Relaxed structures: Al7InP8

In Al7InP8, every P atom was replaced by N or As. Each began in the structure of Al7InP8, and the atoms and the lattice relaxed within its symmetry.

Al7InP8 (P-3m1), relaxed in r2SCAN+D3(BJ) (VASP):
{"group": "P-3m1", "cell": {"a": 7.21, "c": 5.812}, "sites": [["Al", "1b", 0, 0, 0.5], ["Al", "3e", 0, 0.5, 0], ["Al", "3f", 0, 0.5, 0.5], ["In", "1a", 0, 0, 0], ["P", "2d", "1/3", "2/3", 0.7592], ["P", "6i", 0.172, 0.344, 0.2628]]}

Al7InP8 (P-3m1), relaxed in MS-PBEl (VASP):
{"group": "P-3m1", "cell": {"a": 7.274, "c": 5.856}, "sites": [["Al", "1b", 0, 0, 0.5], ["Al", "3e", 0, 0.5, 0], ["Al", "3f", 0, 0.5, 0.5], ["In", "1a", 0, 0, 0], ["P", "2d", "1/3", "2/3", 0.7609], ["P", "6i", 0.1719, 0.3438, 0.2636]]}

Al7InN8 (P-3m1), relaxed in r2SCAN (VASP):
{"group": "P-3m1", "cell": {"a": 5.792, "c": 4.969}, "sites": [["Al", "1b", 0, 0, 0.5], ["Al", "3e", 0, 0.5, 0], ["Al", "3f", 0, 0.5, 0.5], ["In", "1a", 0, 0, 0], ["N", "2d", "1/3", "2/3", 0.7671], ["N", "6i", 0.1738, 0.3477, 0.2677]]}

Al7InN8 (P-3m1), relaxed in PBEsol (VASP):
{"group": "P-3m1", "cell": {"a": 5.798, "c": 4.983}, "sites": [["Al", "1b", 0, 0, 0.5], ["Al", "3e", 0, 0.5, 0], ["Al", "3f", 0, 0.5, 0.5], ["In", "1a", 0, 0, 0], ["N", "2d", "1/3", "2/3", 0.7664], ["N", "6i", 0.1739, 0.3477, 0.2674]]}

Al7InAs8 (P-3m1), relaxed in r2SCAN (VASP):
{"group": "P-3m1", "cell": {"a": 7.573, "c": 6.046}, "sites": [["Al", "1b", 0, 0, 0.5], ["Al", "3e", 0, 0.5, 0], ["Al", "3f", 0, 0.5, 0.5], ["As", "2d", "1/3", "2/3", 0.7585], ["As", "6i", 0.1717, 0.3434, 0.262], ["In", "1a", 0, 0, 0]]}

Al7InAs8 (P-3m1), relaxed in PBEsol (VASP):
{"group": "P-3m1", "cell": {"a": 7.534, "c": 6.093}, "sites": [["Al", "1b", 0, 0, 0.5], ["Al", "3e", 0, 0.5, 0], ["Al", "3f", 0, 0.5, 0.5], ["As", "2d", "1/3", "2/3", 0.2428], ["As", "6i", 0.1719, 0.3438, 0.7387], ["In", "1a", 0, 0, 0]]}

Al7InAs8 (P-3m1), relaxed in r2SCAN+D3(BJ) (VASP):
{"group": "P-3m1", "cell": {"a": 7.526, "c": 6.014}, "sites": [["Al", "1b", 0, 0, 0.5], ["Al", "3e", 0, 0.5, 0], ["Al", "3f", 0, 0.5, 0.5], ["As", "2d", "1/3", "2/3", 0.2421], ["As", "6i", 0.1717, 0.3435, 0.7383], ["In", "1a", 0, 0, 0]]}

Al7InAs8 (P-3m1), relaxed in MS-PBEl (VASP):
{"group": "P-3m1", "cell": {"a": 7.593, "c": 6.07}, "sites": [["Al", "1b", 0, 0, 0.5], ["Al", "3e", 0, 0.5, 0], ["Al", "3f", 0, 0.5, 0.5], ["As", "2d", "1/3", "2/3", 0.7594], ["As", "6i", 0.1717, 0.3435, 0.2626], ["In", "1a", 0, 0, 0]]}

Al7InAs8 (P-3m1), held on the lattice of Al7InP8, relaxed in r2SCAN (VASP):
{"group": "P-3m1", "cell": {"a": 7.251, "c": 5.842}, "sites": [["Al", "1b", 0, 0, 0.5], ["Al", "3e", 0, 0.5, 0], ["Al", "3f", 0, 0.5, 0.5], ["As", "2d", "1/3", "2/3", 0.7555], ["As", "6i", 0.172, 0.344, 0.2608], ["In", "1a", 0, 0, 0]]}

Al7InAs8 (P-3m1), held on the lattice of Al7InP8, relaxed in PBEsol (VASP):
{"group": "P-3m1", "cell": {"a": 7.214, "c": 5.868}, "sites": [["Al", "1b", 0, 0, 0.5], ["Al", "3e", 0, 0.5, 0], ["Al", "3f", 0, 0.5, 0.5], ["As", "2d", "1/3", "2/3", 0.7542], ["As", "6i", 0.1721, 0.3443, 0.26], ["In", "1a", 0, 0, 0]]}
